Relaxed structures: amorphous SiO2/HfO2 with an oxide layer of 50% Lu and 50% Zr

Each slab has the added oxide between SiO2 below and HfO2 above. Learned potentials melted, quenched and relaxed it. DFT then relaxed only its middle, for up to 12 steps.

A slab (Hf24Lu4O110Si24Zr4), relaxed in r2SCAN:
166
Lattice="10.5 0 0 0 10.5 0 0 0 29" pbc="T T F"
O 8.543 4.627 5.229
O 1.223 1.496 5.26
O 0.797 4.043 5.253
O 10.306 6.548 5.251
O 3.434 2.932 5.544
O 5.775 4.204 5.49
O 0.224 9.252 5.589
Si 10.056 5 5.733
Si 1.808 2.898 5.869
Si 1.114 0.074 6.041
Si 7.151 4.893 6.053
O 6.842 6.506 6.085
O 2.092 7.518 6.081
Si 0.482 7.724 6.133
O 2.669 10.062 6.095
Si 4.738 3.371 6.447
O 4.549 8.046 6.391
Si 3.081 8.616 6.729
Si 5.918 7.465 7.022
O 5.706 2.26 7.217
O 0.391 0.531 7.41
O 10.038 4.964 7.365
O 1.788 3.089 7.507
O 7.397 4.171 7.5
O 6.677 8.809 7.504
O 8.363 1.619 7.595
O 4.088 4.281 7.643
O 0.072 7.45 7.709
Si 7.131 2.637 7.984
Si 9.507 0.617 8.217
O 5.611 6.534 8.314
O 2.691 8.867 8.294
O 8.942 9.605 8.322
Si 2.647 4.184 8.379
O 1.87 5.605 8.368
Si 0.286 5.98 8.389
Si 7.537 9.067 8.85
O 6.636 10.346 9.509
O 7.014 2.78 9.576
O 9.889 1.14 9.678
O 2.655 3.548 9.839
O 10.025 5.865 9.775
Si 3.389 8.85 9.804
Si 5.232 6.517 9.894
O 4.822 8.092 9.912
O 7.725 8.117 10.129
O 3.966 10.313 10.322
O 3.839 5.838 10.456
Si 5.567 10.444 10.743
O 2.434 7.989 10.832
O 6.359 5.921 10.871
O 0.33 3.088 11.131
Si 10.008 1.625 11.197
Si 7.054 2.522 11.151
Si 1.806 3.711 11.181
O 5.811 1.444 11.442
O 1.403 5.39 11.418
Si 10.198 6.002 11.361
Si 2.791 6.54 11.526
O 8.491 2.019 11.678
Si 7.484 8.596 11.716
O 6.036 9.345 11.836
O 10.366 7.456 11.9
O 8.93 5.093 11.959
O 0.355 0.686 12.148
O 6.605 3.791 12.061
Si 7.253 5.542 12.243
O 2.723 3.15 12.336
O 8.594 9.515 12.388
O 7.566 7.209 12.562
O 3.223 6.434 13.026
Lu 4.741 2.689 13.306
Lu 1.63 1.633 13.501
Zr 9.66 8.289 13.669
O 3.642 1.07 13.876
O 7.21 5.261 13.899
O 10.153 6.095 14.098
O 10.489 2.946 14.218
Zr 9.149 4.41 14.25
O 3.666 3.678 14.792
O 0.692 8.293 14.864
Lu 3.55 5.735 15.033
O 5.758 1.99 15.372
O 8.232 2.869 15.432
O 8.529 7.848 15.392
O 9.169 10.499 15.417
O 5.189 7.035 15.481
O 1.499 1.344 15.64
Zr 6.944 6.55 15.934
Lu 3.601 1.735 15.952
Hf 10.097 1.696 15.991
Hf 0.114 6.727 16.038
Si 6.749 3.032 16.069
O 5.974 4.489 16.129
O 1.728 5.559 16.147
O 8.96 5.274 16.177
Hf 8.766 9.465 17.061
O 6.953 8.277 17.423
O 10.492 3.195 17.502
O 10.245 8.158 17.476
O 3.983 0.427 17.686
O 10.039 0.565 17.731
O 7.085 3.032 17.713
O 3.611 3.146 17.703
O 7.206 0.312 17.86
O 3.707 5.709 17.871
O 7.088 5.716 17.97
Zr 1.875 4.489 18.08
O 0.111 5.736 18.133
Hf 8.926 4.502 18.203
Hf 5.537 9.765 18.166
Hf 5.303 4.379 18.275
O 1.868 8.056 19.309
O 5.182 8.148 19.308
Hf 0.082 1.6 19.383
Hf 3.488 1.682 19.363
Hf 7.25 1.684 19.436
O 1.782 2.886 19.363
Hf 7.102 7.136 19.439
Hf 10.484 7.348 19.416
O 8.881 2.982 19.527
Hf 3.474 6.977 19.487
O 8.7 8.31 19.485
O 5.339 2.833 19.56
O 5.454 0.313 19.859
O 1.843 0.484 19.877
O 2.018 5.499 19.871
O 5.372 5.63 19.898
O 8.789 5.743 19.864
O 8.846 0.514 19.993
O 0.093 1.571 21.533
O 3.6 1.568 21.528
O 7.105 1.568 21.528
O 0.103 6.824 21.542
O 3.609 6.823 21.534
O 7.104 6.821 21.537
O 0.1 4.298 21.731
O 3.604 4.295 21.719
O 7.103 4.293 21.728
O 0.098 9.543 21.734
O 3.599 9.543 21.727
O 7.103 9.54 21.73
Hf 1.849 0.16 22.017
Hf 5.352 0.157 22.011
Hf 8.849 0.16 22.018
Hf 1.854 5.413 22.018
Hf 5.354 5.412 22.016
Hf 8.851 5.413 22.024
Hf 0.099 2.825 23.118
Hf 3.601 2.825 23.11
Hf 7.1 2.82 23.114
Hf 0.1 8.076 23.128
Hf 3.602 8.074 23.121
Hf 7.101 8.073 23.124
O 1.849 1.533 23.485
O 5.352 1.529 23.48
O 8.847 1.53 23.491
O 1.854 3.973 23.54
O 5.348 3.971 23.541
O 8.849 3.972 23.548
O 1.859 6.782 23.492
O 5.352 6.779 23.494
O 8.85 6.781 23.499
O 1.85 9.225 23.548
O 5.351 9.223 23.544
O 8.849 9.224 23.552

A slab (Hf24Lu4O110Si24Zr4), relaxed in r2SCAN:
166
Lattice="10.5 0 0 0 10.5 0 0 0 29" pbc="T T F"
O 4.267 8.167 5.212
O 4.216 2.88 5.34
O 5.078 5.465 5.266
O 3.462 0.288 5.455
O 1.594 2.156 5.734
O 9.48 2.924 5.652
O 6.843 3.628 5.705
Si 5.203 6.975 5.891
O 1.657 8.867 5.851
Si 3.172 1.799 6.011
Si 5.261 3.991 5.965
O 6.788 7.422 5.994
Si 3.259 9.254 5.962
O 10.28 0.239 6.087
O 8.656 5.58 6.175
O 9.494 8.159 6.223
Si 0.085 1.847 6.283
Si 8.335 3.964 6.279
Si 0.212 9.227 6.574
Si 8.275 7.118 6.655
O 4.516 6.729 7.331
O 3.715 9.208 7.533
O 3.427 1.845 7.622
O 4.916 3.97 7.578
O 0.013 2.103 7.885
O 8.313 3.641 7.86
O 0.502 9.185 8.193
O 8.092 7.309 8.275
Si 3.869 7.798 8.331
Si 4.4 2.756 8.551
Si 9.313 2.744 8.753
O 2.362 7.375 8.758
O 5.733 1.923 8.946
O 10.344 6.925 9.336
Si 1.005 8.046 9.26
O 8.299 1.798 9.593
Si 8.813 7.245 9.676
O 4.668 7.898 9.762
O 3.796 3.318 9.908
O 10.098 3.588 9.933
Si 6.782 1.968 10.14
O 8.576 8.724 10.365
O 4.946 5.498 10.645
O 8.197 6.13 10.694
O 1.185 8.522 10.803
O 6.542 0.669 11.013
O 6.333 3.313 10.962
Si 4.823 3.955 11.007
Si 4.723 7.029 11.155
Si 0.206 3.967 11.385
O 0.761 5.496 11.482
O 1.49 3.037 11.807
Si 8.759 9.23 11.884
O 6.141 7.204 12.009
Si 7.581 6.534 12.127
O 3.408 7.011 12.093
Si 1.144 9.502 12.126
O 10.099 10.054 12.142
O 2.281 0.063 12.157
Si 6.182 0.037 12.441
O 4.118 3.629 12.405
O 4.979 9.526 12.372
O 9.557 3.768 12.558
O 8.66 7.725 12.684
O 7.671 9.939 12.828
Si 2.622 3.277 12.945
Zr 1.671 6.485 12.943
O 7.675 5.478 13.36
O 1.155 8.445 13.422
O 5.799 1.088 13.612
Lu 3.69 0.036 13.747
O 2.206 4.63 13.777
Si 9.139 4.68 13.842
O 2.768 2.069 13.98
O 10.192 5.866 14.123
Zr 8.48 8.183 14.814
O 3.795 8.642 14.934
O 6.586 8.806 15.011
O 8.537 3.891 15.137
O 1.973 6.744 15.095
O 1.797 10.436 15.141
O 0.552 3.177 15.566
Si 5.189 8.217 15.599
O 9.734 9.449 15.582
Lu 6.28 1.318 15.676
Hf 1.599 8.591 15.677
Hf 1.64 4.9 15.823
Lu 6.737 5.05 15.836
O 5.181 6.615 15.82
O 4.356 0.46 15.923
Zr 1.946 1.759 15.876
O 5.728 3.237 16.046
O 8.385 6.689 15.981
O 3.021 3.505 16.297
Lu 9.515 3.204 17.139
O 0.335 1.244 17.313
O 8.121 1.25 17.291
O 0.152 5.17 17.279
O 5.325 8.607 17.267
O 0.329 8.267 17.404
O 2.825 8.599 17.508
O 8.004 4.885 17.645
O 2.635 5.581 17.559
O 8.251 8.525 17.731
Hf 9.523 10.175 17.683
O 5.516 1.431 17.811
O 2.88 1.456 17.783
Hf 4.417 3.156 17.79
O 5.278 5.023 17.786
Hf 9.364 6.679 17.888
Hf 4.258 6.773 17.933
Hf 4.216 10.307 17.937
O 0.473 3.228 18.998
Hf 1.451 1.457 19.188
Hf 7.035 1.53 19.185
Hf 1.53 4.953 19.157
Hf 1.571 8.416 19.169
Zr 6.884 8.555 19.2
O 0.407 10.141 19.246
Hf 6.8 4.911 19.256
O 5.744 6.864 19.306
O 5.738 3.205 19.444
O 0.424 6.695 19.391
O 5.697 10.138 19.374
O 3.014 3.411 19.518
O 8.244 3.168 19.6
O 8.262 6.676 19.606
O 3.061 6.886 19.632
O 2.95 10.211 19.617
O 8.29 10.333 19.575
O 1.872 1.507 21.274
O 7.121 1.504 21.275
O 1.872 5.005 21.276
O 7.119 5.006 21.276
O 1.871 8.506 21.274
O 7.122 8.502 21.274
O 4.399 1.506 21.475
O 9.652 1.502 21.474
O 4.399 5.008 21.474
O 9.649 5 21.475
O 4.4 8.506 21.473
O 9.65 8.503 21.472
Hf 3.289 3.257 21.759
Hf 8.538 3.251 21.76
Hf 3.288 6.757 21.759
Hf 8.539 6.752 21.759
Hf 3.289 10.255 21.759
Hf 8.54 10.254 21.759
Hf 0.627 1.501 22.862
Hf 5.874 1.504 22.862
Hf 0.625 5 22.862
Hf 5.874 5.006 22.863
Hf 0.624 8.502 22.861
Hf 5.877 8.504 22.861
O 1.923 3.253 23.232
O 7.169 3.253 23.231
O 1.923 6.755 23.233
O 7.173 6.757 23.234
O 1.923 10.253 23.232
O 7.172 10.257 23.231
O 4.729 3.258 23.287
O 9.982 3.251 23.287
O 4.732 6.758 23.286
O 9.982 6.752 23.284
O 4.731 10.254 23.286
O 9.982 10.252 23.286

A slab (Hf24Lu4O110Si24Zr4), relaxed in r2SCAN:
166
Lattice="10.5 0 0 0 10.5 0 0 0 29" pbc="T T F"
O 6.141 0.869 5.128
O 4.824 8.987 5.249
O 5.346 5.989 5.306
O 8.602 1.873 5.415
O 6.362 3.542 5.355
O 3.577 0.885 5.748
Si 7.016 2.098 5.755
Si 4.957 0.007 5.856
O 0.947 1.643 5.889
O 10.083 3.88 5.878
O 9.335 6.486 5.939
Si 5.143 7.518 5.916
O 1.465 5.712 5.982
Si 9.977 2.309 6.224
Si 5.979 4.816 6.284
Si 10.425 5.354 6.434
O 6.708 7.78 6.396
O 1.809 9.721 6.541
Si 2.174 0.802 6.569
Si 7.979 6.825 6.814
O 3.753 7.246 6.779
O 7.331 5.355 7.004
Si 2.366 6.455 7.133
O 6.782 2.084 7.367
O 5.356 10.391 7.454
O 5.014 4.557 7.565
O 1.222 7.476 7.678
O 9.706 1.882 7.77
Si 1.21 9.049 7.888
O 10.347 5.186 8.05
O 8.545 7.534 8.134
Si 6.513 0.741 8.225
O 2.41 1.189 8.165
O 10.334 9.829 8.163
O 7.905 10.429 8.243
O 2.702 5.34 8.26
Si 9.359 0.531 8.604
Si 4.13 4.897 8.881
O 2.168 9.333 9.179
Si 2.527 0.368 9.571
O 4.953 6.03 9.611
O 6.19 1.242 9.712
Si 10.345 5.052 9.671
Si 8.495 7.483 9.768
O 3.565 3.831 9.98
O 9.331 0.937 10.154
O 9.287 6.149 10.221
O 6.954 7.458 10.231
O 3.905 0.406 10.338
O 9.999 3.604 10.292
O 1.299 5.365 10.375
O 1.479 1.01 10.601
O 9.068 8.703 10.711
Si 5.77 6.602 10.857
Si 5.264 0.948 11.009
Si 2.458 4.451 11.019
Zr 0.007 1.982 11.316
O 4.646 7.71 11.477
O 5.113 2.261 11.926
O 5.839 10.213 11.869
O 1.867 3.323 12.003
O 3.361 5.418 11.992
O 6.209 5.543 11.965
Si 9.063 8.957 12.322
Si 3.507 6.973 12.446
O 9.705 10.453 12.695
O 2.104 7.597 12.812
O 10.06 7.94 13.047
Lu 5.528 3.869 13.075
O 7.671 8.691 13.135
Zr 5.721 8.935 13.333
O 0.114 2.13 13.506
O 4.478 7.107 13.734
Si 9.745 0.862 14.084
Lu 2.037 3.383 14.096
O 8.181 1.074 14.441
O 0.622 5.07 14.427
Zr 0.776 7.269 14.36
O 4.955 10.384 14.435
O 4.019 4.548 14.47
O 8.652 3.773 14.891
O 6.01 2.889 14.992
O 3.27 1.943 15.148
O 9.095 6.389 15.13
Si 9.723 4.89 15.27
O 5.9 7.841 15.429
O 10.409 0.42 15.477
O 2.55 7.2 15.497
Si 4.019 0.531 15.552
Hf 4.322 6.291 15.595
Zr 7.636 2.333 15.851
O 0.426 8.441 16.038
O 2.89 9.975 15.964
Hf 7.55 7.179 16.156
Lu 4.48 3.21 16.57
O 6.112 5.542 16.621
O 3.032 4.839 16.681
O 10.118 4.587 16.805
O 4.894 0.928 16.91
O 8.206 8.845 16.895
Hf 2.324 8.505 17.032
Hf 9.823 9.925 17.117
O 8.628 1.202 17.531
O 6.655 3.03 17.712
O 3.901 7.084 17.724
O 8.094 6.456 18.072
O 3.188 2.4 18.239
O 1.035 6.838 18.215
O 1.066 9.649 18.274
Hf 6.569 4.934 18.492
Hf 2.844 5.29 18.555
Hf 10.001 5.263 18.623
O 3.658 9.449 18.73
Hf 4.346 0.904 18.948
O 4.667 4.601 18.879
O 8.449 4.059 19.223
O 1.139 4.266 19.175
Hf 7.987 2.044 19.297
O 9.439 9.102 19.304
O 6.262 8.989 19.359
Lu 1.256 2.14 19.492
Hf 4.574 7.901 19.54
Hf 7.86 7.934 19.581
Hf 0.69 8.165 19.685
O 6.19 1.302 19.905
O 9.763 1.428 20.008
O 6.268 6.466 19.987
O 9.75 6.68 20.11
O 2.799 6.803 20.082
O 2.75 0.916 20.186
O 0.994 2.547 21.715
O 4.488 2.55 21.713
O 7.996 2.547 21.712
O 0.993 7.796 21.71
O 4.488 7.799 21.71
O 7.996 7.797 21.707
O 0.997 0.02 21.905
O 4.496 0.024 21.904
O 7.997 0.022 21.906
O 0.998 5.269 21.906
O 4.495 5.273 21.905
O 7.998 5.271 21.899
Hf 2.746 1.141 22.198
Hf 6.247 1.139 22.196
Hf 9.748 1.138 22.197
Hf 2.746 6.39 22.196
Hf 6.248 6.389 22.191
Hf 9.748 6.388 22.193
Hf 0.997 3.803 23.299
Hf 4.496 3.806 23.296
Hf 7.998 3.805 23.293
Hf 0.996 9.052 23.295
Hf 4.495 9.055 23.294
Hf 7.997 9.051 23.293
O 2.745 2.514 23.669
O 6.245 2.514 23.664
O 9.747 2.511 23.668
O 2.749 4.956 23.726
O 6.249 4.955 23.72
O 9.745 4.954 23.722
O 2.744 7.763 23.666
O 6.246 7.763 23.659
O 9.746 7.76 23.662
O 2.747 10.205 23.724
O 6.246 10.203 23.723
O 9.747 10.201 23.724

A slab (Hf24Lu4O110Si24Zr4), relaxed in r2SCAN:
166
Lattice="10.5 0 0 0 10.5 0 0 0 29" pbc="T T F"
O 1.266 4.502 5.125
O 0.423 7.21 5.233
O 9.204 5.132 5.301
O 2.024 1.841 5.45
O 6.231 4.824 5.489
O 1.295 9.807 5.518
O 7.524 7.031 5.558
O 6.347 9.361 5.639
Si 0.225 5.643 5.689
O 9.134 9.117 5.673
O 3.734 3.728 5.833
Si 7.704 5.474 5.896
Si 2.143 3.384 5.954
Si 0.193 8.676 5.958
O 3.873 10.435 6.042
Si 7.675 8.526 6.12
Si 2.305 0.413 6.184
Si 4.957 4.532 6.518
Si 5.14 9.681 6.715
O 4.251 5.845 7.156
O 0.579 5.734 7.283
O 7.866 5.01 7.445
O 1.551 3.405 7.495
O 4.654 8.32 7.454
O 0.396 8.59 7.55
O 5.615 3.677 7.735
O 7.579 8.41 7.745
O 2.048 0.667 7.767
O 5.914 10.472 7.916
O 7.849 2.363 8.184
Si 4.088 7.032 8.244
Si 7.139 3.821 8.264
O 10.06 0.852 8.377
Si 1.022 4.642 8.407
O 2.556 7.418 8.594
Si 7.001 9.549 8.74
Si 1.189 8.236 8.898
Si 1.054 0.637 9.017
Si 8.749 1.419 9.136
O 2.353 4.995 9.316
O 10.446 4.121 9.499
O 7.919 0.091 9.57
O 4.684 6.427 9.626
O 0.19 7.279 9.728
O 1.298 9.657 9.686
O 7.008 4.199 9.827
O 6.255 8.683 9.891
O 1.247 1.828 10.088
Si 3.57 5.346 10.317
O 9.184 2.122 10.524
Si 0.134 2.905 10.666
O 4.435 4.056 10.703
Si 9.931 6.768 11.02
O 8.411 7.114 11.056
Si 6.042 4.045 11.159
Zr 6.431 7.43 11.432
O 3.043 6.265 11.509
O 6.285 2.651 11.912
O 6.242 5.467 11.93
O 0.317 6.063 12.033
O 0.455 3.388 12.116
Lu 6.953 0.773 12.571
O 6.815 8.974 12.648
O 2.311 8.575 12.676
Si 3.088 7.162 12.842
O 4.687 7.546 13.132
O 2.594 0.643 13.283
O 8.673 1.111 13.613
Lu 0.572 4.737 13.719
Si 2.097 9.712 13.839
O 2.376 6.27 13.971
O 5.605 0.23 14.172
O 9.463 6.015 14.269
Zr 5.758 8.813 14.447
O 0.678 9.58 14.552
Zr 3.435 1.845 14.66
O 2.577 3.62 14.715
Si 8.806 2.095 14.887
O 7.593 3.171 14.933
O 3.337 9.37 14.969
O 10.232 2.897 15.064
O 7.769 8.134 15.06
Si 8.664 6.734 15.405
Lu 3.065 5.543 15.808
Lu 9.538 9.509 15.784
O 2.122 1.273 15.925
O 8.612 1.014 16.138
O 4.963 2.343 16.1
Hf 6.474 3.953 16.349
O 7.766 5.692 16.273
O 5.047 5.327 16.36
O 4.922 8.094 16.412
Si 3.431 8.786 16.51
O 1.265 4.906 16.616
O 9.604 7.37 16.632
Zr 1.129 2.845 16.68
O 2.341 7.608 16.72
O 3.489 10.028 17.628
O 6.781 2.587 17.863
O 2.992 2.775 17.892
O 9.743 10.031 17.873
Hf 4.797 1.555 17.968
O 10.133 2.333 17.983
O 6.463 0.119 18.067
Hf 8.415 1.146 18.237
O 6.624 5.031 18.232
O 9.958 4.998 18.203
O 3.14 5.655 18.243
Hf 1.075 6.407 18.225
Hf 8.397 6.273 18.281
Hf 5.063 6.436 18.337
O 6.9 7.631 18.644
O 9.775 7.392 19.222
O 1.586 8.19 19.16
O 4.564 8.109 19.423
O 4.856 2.777 19.585
Hf 3.026 3.973 19.578
Hf 10.275 9.249 19.622
Hf 6.354 9.332 19.578
Hf 3.027 9.471 19.632
Hf 10.136 3.674 19.701
Hf 6.682 3.738 19.756
O 8.36 2.53 19.854
O 1.399 2.899 19.957
O 1.308 5.402 20.017
O 8.304 10.267 19.99
O 1.33 0.018 20.134
O 4.748 0.131 20.056
O 8.248 5.206 20.132
O 4.92 5.316 20.086
O 3.067 4.13 21.75
O 6.571 4.121 21.753
O 10.067 4.125 21.751
O 3.062 9.376 21.75
O 6.569 9.372 21.756
O 10.059 9.375 21.754
O 6.565 6.646 21.944
O 10.063 6.65 21.94
O 3.066 6.652 21.936
O 3.068 1.4 21.952
O 6.568 1.397 21.959
O 10.066 1.4 21.954
Hf 1.315 0.286 22.24
Hf 4.816 0.286 22.246
Hf 8.316 0.283 22.247
Hf 1.314 5.535 22.228
Hf 4.813 5.533 22.234
Hf 8.315 5.531 22.234
Hf 3.068 2.872 23.336
Hf 6.569 2.868 23.341
Hf 10.069 2.871 23.338
Hf 3.064 8.116 23.329
Hf 6.566 8.113 23.334
Hf 10.064 8.114 23.332
O 1.317 4.16 23.701
O 4.815 4.159 23.706
O 8.319 4.158 23.709
O 1.31 9.405 23.705
O 4.81 9.404 23.708
O 8.313 9.402 23.714
O 1.319 1.72 23.767
O 4.817 1.72 23.773
O 8.319 1.718 23.775
O 1.315 6.964 23.756
O 4.812 6.964 23.76
O 8.314 6.962 23.761

A slab (Hf24Lu4O110Si24Zr4), relaxed in r2SCAN:
166
Lattice="10.5 0 0 0 10.5 0 0 0 29" pbc="T T F"
O 4.432 2.27 5.256
O 1.666 3.479 5.373
O 6.175 0.134 5.541
O 9.395 3.806 5.6
O 7.003 2.709 5.674
O 8.606 9.774 5.925
Si 5.783 1.675 5.983
Si 3.135 2.977 5.989
O 7.207 5.324 6.216
O 6.801 7.912 6.198
O 0.163 8.031 6.248
Si 0.353 3.848 6.324
Si 7.929 3.869 6.327
Si 7.053 9.508 6.368
O 0.58 0.2 6.481
O 3.737 4.37 6.554
O 2.503 6.864 6.701
Si 10.016 9.482 6.665
O 0.433 5.36 6.941
O 2.725 1.775 6.995
Si 6.63 6.561 7.103
Si 0.928 6.899 7.154
Si 3.577 5.791 7.3
O 5.041 6.431 7.392
Si 1.262 1.297 7.484
O 0.365 2.667 7.471
O 5.627 1.62 7.618
O 8.175 3.65 7.913
O 6.676 9.743 7.941
O 9.646 9.429 8.233
O 7.392 6.573 8.548
Si 6.426 0.661 8.675
O 2.892 5.455 8.731
O 0.65 7.372 8.709
O 1.536 0.612 8.913
O 7.923 1.244 8.938
Si 8.455 2.757 9.305
Si 10.126 8.432 9.413
O 9.911 2.525 10.04
O 5.66 0.49 10.078
Si 7.404 7.127 10.057
O 8.806 7.915 10.206
Si 2.998 5.111 10.287
Si 1.478 0.008 10.372
O 0.442 9.281 10.511
O 7.714 3.509 10.566
O 6.024 7.88 10.56
O 3.043 3.563 10.695
O 2.953 9.979 10.731
O 4.44 5.705 10.85
O 1.621 5.793 10.826
O 7.312 5.915 11.104
O 1.138 1.149 11.423
Si 10.45 2.246 11.584
Si 8.198 4.675 11.631
O 9.721 5.159 11.587
Si 5.065 6.993 11.56
Si 5.628 0.712 11.68
O 3.655 7.778 11.974
O 4.819 2.042 12.138
Si 0.816 5.232 12.129
Si 3.422 9.387 12.136
O 0.822 3.504 12.18
O 7.041 0.88 12.408
O 4.861 9.997 12.477
O 9.453 1.742 12.705
Zr 3.03 3.161 12.684
O 0.447 6.736 13.023
O 2.23 5.092 13.14
O 5.668 6.815 13.062
O 7.801 4.251 13.155
O 2.376 9.385 13.36
O 8.284 6.894 13.485
Lu 6.398 2.706 13.558
O 2.318 1.68 13.826
O 4.603 3.922 13.805
Lu 8.597 0.226 13.9
Lu 2.513 7.14 13.93
Si 9.77 7.459 13.894
O 9.873 9.033 13.873
Si 6.809 7.396 14.076
O 6.871 9.002 14.186
Zr 1.847 0.181 14.919
O 6.844 1.131 15.133
Lu 8.336 5.018 15.289
O 10.473 0.806 15.424
O 3.359 6.003 15.448
O 9.898 6.734 15.377
O 6.656 6.532 15.47
O 4.329 8.35 15.496
O 6.571 3.74 15.625
Zr 5.605 9.898 15.646
Zr 4.582 4.495 15.724
O 1.632 8.171 15.76
O 3.6 0.412 15.921
O 9.045 3.14 16.053
O 3.228 3.175 16.205
O 6.94 8.983 16.832
Hf 7.027 2.218 17.01
Hf 3.41 7.372 17.014
Hf 10.164 1.926 17.13
Hf 0.352 7.417 17.094
O 5.013 5.809 17.445
O 5.48 0.645 17.485
O 8.55 0.813 17.48
Hf 3.642 1.785 17.544
O 1.674 5.973 17.451
O 8.501 6.078 17.454
O 1.611 1.042 17.556
Hf 6.696 7.194 17.688
O 5.341 3.1 17.849
O 4.831 8.196 18.23
O 2.103 8.437 18.222
O 10.105 8.925 18.218
O 0.084 3.587 18.402
O 7.899 3.202 18.5
O 3.141 3.362 18.996
Hf 8.767 4.819 19.04
Hf 1.527 10.114 19.016
Hf 4.903 4.624 19.131
Hf 1.617 4.746 19.05
Hf 5.437 9.858 19.134
Hf 8.598 9.996 19.053
O 7.153 8.539 19.289
O 3.48 0.386 19.383
O 6.802 5.723 19.468
O 6.938 0.648 19.625
O 10.322 0.65 19.571
O 3.388 5.888 19.583
O 10.45 5.952 19.592
O 1.652 4.725 21.199
O 5.151 4.728 21.197
O 8.66 4.726 21.199
O 1.653 9.975 21.198
O 5.154 9.979 21.198
O 8.661 9.975 21.199
O 1.652 2.003 21.394
O 5.149 2.006 21.391
O 8.65 2.003 21.396
O 1.649 7.253 21.398
O 5.149 7.255 21.394
O 8.646 7.252 21.397
Hf 3.4 0.891 21.681
Hf 6.899 0.893 21.683
Hf 10.401 0.89 21.682
Hf 3.398 6.142 21.683
Hf 6.897 6.142 21.685
Hf 10.398 6.14 21.685
Hf 1.652 3.477 22.783
Hf 5.15 3.477 22.782
Hf 8.653 3.477 22.783
Hf 1.65 8.727 22.784
Hf 5.149 8.728 22.783
Hf 8.65 8.726 22.784
O 3.402 2.331 23.208
O 6.898 2.332 23.207
O 10.401 2.33 23.206
O 3.4 4.773 23.156
O 6.901 4.771 23.154
O 10.402 4.771 23.158
O 3.4 7.582 23.209
O 6.896 7.581 23.211
O 10.397 7.58 23.208
O 3.399 10.022 23.154
O 6.901 10.022 23.153
O 10.402 10.02 23.156
